Relaxed crystal structures

LaAlGe (Cmcm), relaxed in r2SCAN:
{"group": "Cmcm", "cell": {"a": 4.151, "b": 11.14, "c": 5.994}, "sites": [["La", "4c", 0, 0.3098, 0.25], ["Al", "4a", 0, 0, 0], ["Ge", "4c", 0, 0.597, 0.25]]}

LaGaGe (P3m1), relaxed in r2SCAN:
{"group": "P3m1", "cell": {"a": 4.226, "c": 4.604}, "sites": [["La", "1a", 0, 0, 0], ["Ga", "1b", "1/3", "2/3", 0.4143], ["Ge", "1c", "2/3", "1/3", 0.5634]]}

YGaGe (P3m1), relaxed in r2SCAN:
{"group": "P3m1", "cell": {"a": 4.102, "c": 4.329}, "sites": [["Y", "1a", 0, 0, 0], ["Ga", "1b", "1/3", "2/3", 0.4035], ["Ge", "1c", "2/3", "1/3", 0.5804]]}

LaGaSn (P3m1), relaxed in r2SCAN:
{"group": "P3m1", "cell": {"a": 4.462, "c": 4.718}, "sites": [["La", "1a", 0, 0, 0], ["Ga", "1b", "1/3", "2/3", 0.362], ["Sn", "1c", "2/3", "1/3", 0.551]]}

LaGaGe (P213), relaxed in r2SCAN:
{"group": "P2_13", "cell": {"a": 6.693}, "sites": [["La", "4a", 0.0787, 0.0787, 0.0787], ["Ga", "4a", 0.4526, 0.4526, 0.4526], ["Ge", "4a", 0.8146, 0.8146, 0.8146]]}

LaGaGe (P-3m1), relaxed in r2SCAN:
{"group": "P-3m1", "cell": {"a": 4.22, "c": 9.235}, "sites": [["La", "1a", 0, 0, 0], ["La", "1b", 0, 0, 0.5], ["Ga", "2d", "1/3", "2/3", 0.2117], ["Ge", "2d", "2/3", "1/3", 0.2864]]}
